Relaxed crystal structures

RbCeHgSe3 (Cmcm), relaxed in r2SCAN+rVV10:
{"group": "Cmcm", "cell": {"a": 4.369, "b": 14.976, "c": 11.311}, "sites": [["Rb", "4c", 0, 0.2541, 0.25], ["Ce", "4a", 0, 0, 0], ["Hg", "4c", 0, 0.5435, 0.25], ["Se", "4c", 0, 0.9314, 0.25], ["Se", "8f", 0, 0.3682, 0.5515]]}

RbCuZrSe3 (Cmcm), relaxed in r2SCAN+rVV10:
{"group": "Cmcm", "cell": {"a": 3.89, "b": 15.074, "c": 10.183}, "sites": [["Rb", "4c", 0, 0.2541, 0.25], ["Zr", "4a", 0, 0, 0], ["Cu", "4c", 0, 0.5343, 0.25], ["Se", "4c", 0, 0.9371, 0.25], ["Se", "8f", 0, 0.3793, 0.5521]]}

RbAuUSe3 (Cmcm), relaxed in r2SCAN+rVV10:
{"group": "Cmcm", "cell": {"a": 4.172, "b": 15.011, "c": 10.736}, "sites": [["Rb", "4c", 0, 0.2516, 0.25], ["U", "4a", 0, 0, 0], ["Au", "4c", 0, 0.5441, 0.25], ["Se", "4c", 0, 0.9335, 0.25], ["Se", "8f", 0, 0.3707, 0.5439]]}

RbBiSnSe3 (R3m), relaxed in r2SCAN+rVV10:
{"group": "R3m", "cell": {"a": 4.237, "c": 35.16}, "sites": [["Rb", "3a", 0, 0, 0.5966], ["Sn", "3a", 0, 0, 0.7094], ["Bi", "3a", 0, 0, 0.1489], ["Se", "3a", 0, 0, -0.0004], ["Se", "3a", 0, 0, 0.4348], ["Se", "3a", 0, 0, 0.8629]]}

RbMgSiSe3 (Cm), relaxed in r2SCAN+rVV10:
{"group": "Cm", "cell": {"a": 6.629, "b": 11.537, "c": 8.844, "beta": 104.09}, "sites": [["Rb", "4b", 0.1667, 0.3305, 0.5], ["Mg", "4b", 0.0049, 0.3328, -0.0016], ["Si", "2a", 0.0493, 0, 0.1358], ["Si", "2a", 0.9629, 0, 0.8716], ["Se", "2a", 0.4035, 0, 0.1988], ["Se", "4b", 0.9022, 0.1663, 0.198], ["Se", "2a", 0.607, 0, 0.801], ["Se", "4b", 0.1084, 0.1651, 0.8031]]}

RbScInSe3 (C2/m), relaxed in r2SCAN+rVV10:
{"group": "C2/m", "cell": {"a": 24.432, "b": 4.005, "c": 8.47, "beta": 102.31}, "sites": [["Rb", "4i", 0.174, 0, 0.5195], ["Sc", "4i", 0.3166, 0, 0.9889], ["In", "4i", 0.9424, 0, 0.9538], ["Se", "4i", 0.244, 0, 0.1899], ["Se", "4i", 0.8786, 0, 0.1615], ["Se", "4i", 0.3925, 0, 0.7778]]}

RbInCrSe3 (C2/m), relaxed in r2SCAN+rVV10:
{"group": "C2/m", "cell": {"a": 24.099, "b": 3.893, "c": 8.468, "beta": 103.08}, "sites": [["Rb", "4i", 0.1761, 0, 0.5248], ["Cr", "4i", 0.3149, 0, 0.988], ["In", "4i", 0.9412, 0, 0.959], ["Se", "4i", 0.2436, 0, 0.1696], ["Se", "4i", 0.8729, 0, 0.1538], ["Se", "4i", 0.3848, 0, 0.7857]]}

RbScInSe3 (C2/m), relaxed in r2SCAN+rVV10:
{"group": "C2/m", "cell": {"a": 23.666, "b": 3.994, "c": 9.731, "beta": 127.75}, "sites": [["Rb", "4i", 0.1069, 0, 0.4804], ["Sc", "4i", 0.3182, 0, 0.999], ["In", "4i", 0.9319, 0, 0.9527], ["Se", "4i", 0.2743, 0, 0.1921], ["Se", "4i", 0.9183, 0, 0.1984], ["Se", "4i", 0.3477, 0, 0.756]]}

RbScInSe3 (C2/m), relaxed in r2SCAN:
{"group": "C2/m", "cell": {"a": 24.565, "b": 4.031, "c": 8.568, "beta": 102.49}, "sites": [["Rb", "4i", 0.1725, 0, 0.5204], ["Sc", "4i", 0.3162, 0, 0.9884], ["In", "4i", 0.9423, 0, 0.9544], ["Se", "4i", 0.2444, 0, 0.1885], ["Se", "4i", 0.8782, 0, 0.1584], ["Se", "4i", 0.3922, 0, 0.7808]]}

RbScInSe3 (C2/m), relaxed in HSE06:
{"group": "C2/m", "cell": {"a": 24.561, "b": 4.034, "c": 8.572, "beta": 102.46}, "sites": [["Rb", "4i", 0.172, 0, 0.5203], ["Sc", "4i", 0.316, 0, 0.988], ["In", "4i", 0.9422, 0, 0.9548], ["Se", "4i", 0.2444, 0, 0.1882], ["Se", "4i", 0.8778, 0, 0.1574], ["Se", "4i", 0.3922, 0, 0.7822]]}
